Relaxed crystal structures

Zn2SnO4 (Imma), relaxed in r2SCAN+rVV10:
{"group": "Imma", "cell": {"a": 5.984, "b": 6.232, "c": 8.655}, "sites": [["Zn", "4c", 0.25, 0.25, 0.25], ["Zn", "4e", 0, 0.25, 0.641], ["Sn", "4a", 0, 0, 0], ["O", "8h", 0, 0.0167, 0.2351], ["O", "8i", 0.2336, 0.25, 0.0011]]}

Zn2PtO4 (Imma), relaxed in r2SCAN+rVV10:
{"group": "Imma", "cell": {"a": 5.865, "b": 6.124, "c": 8.644}, "sites": [["Zn", "4c", 0.25, 0.25, 0.25], ["Zn", "4e", 0, 0.25, 0.6481], ["Pt", "4a", 0, 0, 0], ["O", "8h", 0, 0.018, 0.2335], ["O", "8i", 0.2276, 0.25, 0.9993]]}

Mg2SnO4 (Imma), relaxed in r2SCAN+rVV10:
{"group": "Imma", "cell": {"a": 6.024, "b": 6.203, "c": 8.561}, "sites": [["Mg", "4c", 0.25, 0.25, 0.25], ["Mg", "4e", 0, 0.25, 0.6368], ["Sn", "4a", 0, 0, 0], ["O", "8h", 0, 0.0182, 0.2366], ["O", "8i", 0.2341, 0.25, 0.004]]}

Mg2PtO4 (P4322), relaxed in r2SCAN+rVV10:
{"group": "P4_322", "cell": {"a": 6.004, "c": 8.503}, "sites": [["Mg", "4a", 0, 0.2384, 0], ["Mg", "4c", 0.2517, 0.2517, 0.625], ["Pt", "4b", 0.5, 0.2434, 0], ["O", "8d", 0.0147, 0.2564, 0.2424], ["O", "8d", 0.2522, 0.4779, 0.0126]]}
